Relaxed structures from a DFT study of the aqueous equilibrium [Cu(H2O)6]²⁺ + C4H13N3 ⇌ [Cu(C4H13N3)(H2O)2]²⁺ + 4 H2O; ligand, in any protonation state: diethylenetriamine

They can include metastable forms and fragments. Learned potentials proposed many of the starting structures.

A dissolved species (4 C, 1 Cu, 17 H, 3 N and 2 O atoms, charge +2, doublet), relaxed in B3LYP-D4 in a continuum of water:
27
pbc="F F F"
Cu -0.003 0.874 -0.112
N -1.033 0.49 -1.822
C -1.372 -0.955 -1.852
C -0.211 -1.736 -1.255
N 0.079 -1.155 0.07
C 1.364 -1.494 0.71
C 1.584 -0.504 1.845
N 1.458 0.872 1.301
H -0.423 0.73 -2.61
H -1.872 1.066 -1.922
H -1.591 -1.296 -2.875
H -2.277 -1.1 -1.242
H -0.452 -2.809 -1.18
H 0.689 -1.626 -1.878
H -0.687 -1.384 0.712
H 1.367 -2.531 1.082
H 2.157 -1.396 -0.048
H 0.808 -0.634 2.613
H 2.565 -0.661 2.318
H 2.33 1.156 0.844
H 1.293 1.547 2.051
O -1.823 1.233 1.248
O 0.231 2.874 -0.555
H -1.604 1.126 2.188
H -2.52 0.578 1.085
H -0.563 3.305 -0.912
H 0.508 3.43 0.193

A dissolved species (4 C, 1 Cu, 19 H, 3 N and 3 O atoms, charge +2, doublet), relaxed in B3LYP-D4 in a continuum of water:
30
pbc="F F F"
Cu -0.599 0.196 -0.45
N -1.631 -1.291 0.485
C -0.662 -2.264 1.05
C 0.59 -1.516 1.491
N 1.044 -0.709 0.346
C 2.05 0.341 0.579
C 2.085 1.218 -0.666
N 0.705 1.671 -0.974
H -2.172 -0.849 1.233
H -2.305 -1.761 -0.123
H -1.097 -2.827 1.889
H -0.406 -2.981 0.256
H 1.37 -2.218 1.828
H 0.362 -0.832 2.322
H 1.38 -1.336 -0.393
H 3.044 -0.087 0.787
H 1.737 0.925 1.457
H 2.443 0.631 -1.524
H 2.768 2.07 -0.527
H 0.464 2.492 -0.41
H 0.626 1.959 -1.951
O -0.448 -0.956 -2.531
O -2.316 1.118 -1.188
O -1.202 1.574 1.621
H -1.319 -1.16 -2.906
H -0.011 -0.421 -3.213
H -2.166 1.634 -1.998
H -2.665 1.755 -0.542
H -0.855 1.161 2.427
H -0.816 2.463 1.623

A dissolved species (4 C, 1 Cu, 15 H, 3 N and 1 O atoms, charge +2, doublet), relaxed in B3LYP-D4 in a continuum of water:
24
pbc="F F F"
Cu 0.326 -0.001 0.945
N 1.306 1.675 0.395
C 1.378 1.725 -1.089
C 0.104 1.113 -1.654
N -0.06 -0.214 -1.028
C -1.368 -0.889 -1.149
C -1.383 -2.029 -0.142
N -1.02 -1.484 1.192
H 2.236 1.759 0.813
H 0.758 2.465 0.755
H 1.513 2.756 -1.447
H 2.25 1.133 -1.402
H 0.153 1.034 -2.751
H -0.773 1.723 -1.388
H 0.676 -0.842 -1.374
H -1.532 -1.259 -2.173
H -2.151 -0.152 -0.916
H -0.628 -2.782 -0.413
H -2.367 -2.521 -0.118
H -1.84 -1.063 1.642
H -0.699 -2.226 1.819
O 0.776 0.167 2.91
H 0.7 -0.641 3.445
H 1.641 0.551 3.13

A dissolved species (4 C, 1 Cu, 17 H, 3 N and 2 O atoms, charge +2, doublet), relaxed in B3LYP-D4 in a continuum of water:
27
pbc="F F F"
Cu -0.218 -0.788 0.001
N -2.078 -0.09 0.426
C -2.064 1.39 0.31
C -0.724 1.901 0.816
N 0.332 1.172 0.089
C 1.706 1.227 0.623
C 2.505 0.125 -0.057
N 1.777 -1.158 0.111
H -2.302 -0.37 1.386
H -2.805 -0.497 -0.169
H -2.896 1.845 0.868
H -2.186 1.644 -0.754
H -0.634 2.99 0.671
H -0.608 1.685 1.889
H 0.339 1.478 -0.89
H 2.166 2.214 0.451
H 1.655 1.054 1.709
H 2.582 0.328 -1.135
H 3.524 0.067 0.355
H 2.098 -1.851 -0.57
H 1.966 -1.556 1.037
O -0.44 -0.906 -2.277
O -0.736 -2.758 0.351
H -0.135 -3.412 -0.043
H -1.335 -1.152 -2.56
H 0.135 -1.575 -2.681
H -1.623 -3.008 0.041

A dissolved species with 12 outer waters (4 C, 1 Cu, 43 H, 3 N and 15 O atoms, charge +2, doublet), relaxed in B3LYP-D4 in a continuum of water:
66
pbc="F F F"
Cu 0.533 -0.616 0.047
N -0.708 -2.067 0.758
C 0.109 -3.168 1.324
C 1.417 -2.604 1.867
N 2.016 -1.79 0.797
C 3.163 -0.932 1.134
C 3.326 0.08 0.006
N 2.026 0.751 -0.225
H -1.298 -1.65 1.484
H -1.327 -2.433 0.028
H -0.437 -3.709 2.112
H 0.324 -3.879 0.513
H 2.091 -3.416 2.185
H 1.231 -1.953 2.734
H 2.278 -2.407 0.013
H 4.084 -1.523 1.265
H 2.947 -0.42 2.082
H 3.605 -0.439 -0.923
H 4.12 0.804 0.243
H 1.868 1.479 0.475
H 2.012 1.213 -1.135
O 0.655 -1.484 -2.233
O -0.975 0.546 -0.645
O 0.349 0.695 2.489
H -0.243 -1.724 -2.504
H 0.902 -0.697 -2.787
H -0.686 1.332 -1.191
H -1.619 0.869 0.043
H 1.082 0.794 3.136
H 0.043 1.605 2.285
O -4.725 0.063 -0.443
H -5.347 0.614 -0.941
H -4.105 -0.313 -1.12
O -0.86 3.113 1.743
H -1.127 3.716 2.453
H -1.678 2.636 1.475
O 2.457 -3.464 -1.695
H 1.828 -2.774 -2.015
H 3.282 -3.294 -2.173
O 2.4 0.888 4.354
H 3.268 1.004 3.936
H 2.321 1.641 4.961
O -1.981 -0.486 3.069
H -2.254 -0.437 3.997
H -1.079 -0.07 3.022
O -2.842 1.275 1.143
H -2.691 0.632 1.877
H -3.604 0.923 0.62
O 1.39 0.756 -3.557
H 1.208 0.809 -4.507
H 0.846 1.47 -3.141
O 0.897 4.043 -0.152
H 0.244 3.785 0.543
H 0.823 5.005 -0.228
O -2.802 -0.876 -2.164
H -2.087 -0.391 -1.691
H -2.592 -1.823 -2.012
O -0.125 2.543 -2.166
H -0.862 3.02 -2.616
H 0.276 3.177 -1.519
O -2.028 -3.502 -1.587
H -1.334 -3.868 -2.158
H -2.699 -4.201 -1.531
O -2.234 3.817 -3.392
H -2.06 4.075 -4.311
H -3.009 3.236 -3.446

A dissolved species with 12 outer waters (4 C, 1 Cu, 41 H, 3 N and 14 O atoms, charge +2, doublet), relaxed in B3LYP-D4 in a continuum of water:
63
pbc="F F F"
Cu 0.471 0.809 0.058
N -1.043 1.771 1.021
C -0.766 3.226 1.002
C 0.736 3.436 1.148
N 1.398 2.627 0.111
C 2.845 2.388 0.236
C 3.205 1.253 -0.714
N 2.316 0.103 -0.428
H -1.068 1.425 1.989
H -1.957 1.565 0.614
H -1.312 3.752 1.801
H -1.107 3.627 0.037
H 0.996 4.503 1.057
H 1.079 3.081 2.132
H 1.203 3.035 -0.816
H 3.427 3.296 0.005
H 3.058 2.099 1.277
H 3.035 1.568 -1.754
H 4.266 0.979 -0.61
H 2.298 -0.552 -1.212
H 2.666 -0.418 0.385
O -0.381 0.937 -2.067
O -0.287 -1.035 0.481
H 0.042 -1.775 -0.097
H -1.37 0.904 -1.994
H -0.142 0.111 -2.549
H -1.292 -1.041 0.448
O -3.682 -3.077 -1.058
H -3.3 -2.705 -1.889
H -3.191 -3.897 -0.897
O 0.603 3.395 -2.717
H 0.242 2.481 -2.614
H 1.326 3.31 -3.356
O 0.065 -1.518 -3.218
H 0.411 -2.104 -2.498
H 0.61 -1.694 -4
O -3.078 0.618 -1.85
H -3.08 -0.154 -2.457
H -3.109 0.198 -0.96
O -2.908 -0.921 0.441
H -3.234 -0.821 1.37
H -3.27 -1.759 0.064
O 3.176 -1.451 2.026
H 3.866 -1.446 2.706
H 2.313 -1.466 2.507
O 3.207 -3.292 -0.007
H 3.911 -3.017 -0.614
H 3.257 -2.657 0.75
O 0.749 -2.983 -1.044
H 1.675 -3.124 -0.701
H 0.313 -3.847 -1.002
O -2.675 -1.768 -3.277
H -2.997 -2.017 -4.156
H -1.69 -1.735 -3.346
O 0.608 -1.429 3.009
H 0.335 -2.293 3.353
H 0.236 -1.378 2.091
O -1.115 0.571 3.788
H -0.96 0.916 4.68
H -0.447 -0.143 3.651
O -3.537 -0.517 3.062
H -2.709 -0.09 3.393
H -4.237 0.137 3.21
